Relaxed structures from a DFT study of a single Cu adatom on one layer of pseudomorphic Ta on W(110)

They can include metastable forms and reference structures, such as a clean host or a free molecule. Learned potentials proposed many of the starting structures, and made any amorphous part.

A clean slab (Ta16W48), relaxed in r2SCAN+rVV10 with the first 32 atoms held:
64
Lattice="10.9521 0 0 -3.6507 10.3257 0 0 0 22.2" pbc="T T F"
W 0 0 2
W 2.738 0 2
W 5.476 0 2
W 8.214 0 2
W -0.913 2.581 2
W 1.825 2.581 2
W 4.563 2.581 2
W 7.301 2.581 2
W -1.825 5.163 2
W 0.913 5.163 2
W 3.651 5.163 2
W 6.389 5.163 2
W -2.738 7.744 2
W 0 7.744 2
W 2.738 7.744 2
W 5.476 7.744 2
W 0.913 1.291 4.236
W 3.651 1.291 4.236
W 6.389 1.291 4.236
W 9.127 1.291 4.236
W 0 3.872 4.236
W 2.738 3.872 4.236
W 5.476 3.872 4.236
W 8.214 3.872 4.236
W -0.913 6.454 4.236
W 1.825 6.454 4.236
W 4.563 6.454 4.236
W 7.301 6.454 4.236
W -1.825 9.035 4.236
W 0.913 9.035 4.236
W 3.651 9.035 4.236
W 6.389 9.035 4.236
W 0 0 6.46
W 2.738 0 6.46
W 5.476 0 6.46
W 8.214 0 6.46
W -0.913 2.581 6.46
W 1.825 2.581 6.46
W 4.563 2.581 6.46
W 7.301 2.581 6.46
W -1.825 5.163 6.46
W 0.913 5.163 6.46
W 3.651 5.163 6.46
W 6.389 5.163 6.46
W -2.738 7.744 6.46
W 0 7.744 6.46
W 2.738 7.744 6.46
W 5.476 7.744 6.46
Ta 0.913 1.291 8.713
Ta 3.651 1.291 8.713
Ta 6.389 1.291 8.713
Ta 9.127 1.291 8.713
Ta 0 3.872 8.713
Ta 2.738 3.872 8.713
Ta 5.476 3.872 8.713
Ta 8.214 3.872 8.713
Ta -0.913 6.454 8.713
Ta 1.825 6.454 8.713
Ta 4.563 6.454 8.713
Ta 7.301 6.454 8.713
Ta -1.825 9.035 8.713
Ta 0.913 9.035 8.713
Ta 3.651 9.035 8.713
Ta 6.389 9.035 8.713

A clean slab (Ta16W48), relaxed in PBEsol with the first 32 atoms held:
64
Lattice="10.9275 0 0 -3.6425 10.3025 0 0 0 22.1501" pbc="T T F"
W 0 0 1.995
W 2.732 0 1.995
W 5.464 0 1.995
W 8.196 0 1.995
W -0.911 2.576 1.995
W 1.821 2.576 1.995
W 4.553 2.576 1.995
W 7.285 2.576 1.995
W -1.821 5.151 1.995
W 0.911 5.151 1.995
W 3.642 5.151 1.995
W 6.374 5.151 1.995
W -2.732 7.727 1.995
W 0 7.727 1.995
W 2.732 7.727 1.995
W 5.464 7.727 1.995
W 0.911 1.288 4.226
W 3.643 1.288 4.226
W 6.374 1.288 4.226
W 9.106 1.288 4.226
W 0 3.863 4.226
W 2.732 3.863 4.226
W 5.464 3.863 4.226
W 8.196 3.863 4.226
W -0.911 6.439 4.226
W 1.821 6.439 4.226
W 4.553 6.439 4.226
W 7.285 6.439 4.226
W -1.821 9.015 4.226
W 0.911 9.015 4.226
W 3.643 9.015 4.226
W 6.374 9.015 4.226
W 0 0 6.444
W 2.732 0 6.444
W 5.464 0 6.444
W 8.196 0 6.444
W -0.911 2.576 6.444
W 1.821 2.576 6.444
W 4.553 2.576 6.444
W 7.285 2.576 6.444
W -1.821 5.151 6.444
W 0.911 5.151 6.444
W 3.642 5.151 6.444
W 6.374 5.151 6.444
W -2.732 7.727 6.444
W 0 7.727 6.444
W 2.732 7.727 6.444
W 5.464 7.727 6.444
Ta 0.911 1.288 8.685
Ta 3.643 1.288 8.685
Ta 6.374 1.288 8.685
Ta 9.106 1.288 8.685
Ta 0 3.863 8.685
Ta 2.732 3.863 8.685
Ta 5.464 3.863 8.685
Ta 8.196 3.863 8.685
Ta -0.911 6.439 8.685
Ta 1.821 6.439 8.685
Ta 4.553 6.439 8.685
Ta 7.285 6.439 8.685
Ta -1.821 9.015 8.685
Ta 0.911 9.015 8.685
Ta 3.643 9.015 8.685
Ta 6.374 9.015 8.685

A clean slab (Ta16W48), relaxed in RPBE with the first 32 atoms held:
64
Lattice="11.0765 0 0 -3.6922 10.443 0 0 0 22.4522" pbc="T T F"
W 0 0 2.023
W 2.769 0 2.023
W 5.538 0 2.023
W 8.307 0 2.023
W -0.923 2.611 2.023
W 1.846 2.611 2.023
W 4.615 2.611 2.023
W 7.384 2.611 2.023
W -1.846 5.222 2.023
W 0.923 5.222 2.023
W 3.692 5.222 2.023
W 6.461 5.222 2.023
W -2.769 7.832 2.023
W 0 7.832 2.023
W 2.769 7.832 2.023
W 5.538 7.832 2.023
W 0.923 1.305 4.284
W 3.692 1.305 4.284
W 6.461 1.305 4.284
W 9.23 1.305 4.284
W 0 3.916 4.284
W 2.769 3.916 4.284
W 5.538 3.916 4.284
W 8.307 3.916 4.284
W -0.923 6.527 4.284
W 1.846 6.527 4.284
W 4.615 6.527 4.284
W 7.384 6.527 4.284
W -1.846 9.138 4.284
W 0.923 9.138 4.284
W 3.692 9.138 4.284
W 6.461 9.138 4.284
W 0 0 6.534
W 2.769 0 6.534
W 5.538 0 6.534
W 8.307 0 6.534
W -0.923 2.611 6.534
W 1.846 2.611 6.534
W 4.615 2.611 6.534
W 7.384 2.611 6.534
W -1.846 5.222 6.534
W 0.923 5.222 6.534
W 3.692 5.222 6.534
W 6.461 5.222 6.534
W -2.769 7.832 6.534
W 0 7.832 6.534
W 2.769 7.832 6.534
W 5.538 7.832 6.534
Ta 0.923 1.305 8.81
Ta 3.692 1.305 8.81
Ta 6.461 1.305 8.81
Ta 9.23 1.305 8.81
Ta 0 3.916 8.81
Ta 2.769 3.916 8.81
Ta 5.538 3.916 8.81
Ta 8.307 3.916 8.81
Ta -0.923 6.527 8.81
Ta 1.846 6.527 8.81
Ta 4.615 6.527 8.81
Ta 7.384 6.527 8.81
Ta -1.846 9.138 8.81
Ta 0.923 9.138 8.81
Ta 3.692 9.138 8.81
Ta 6.461 9.138 8.81
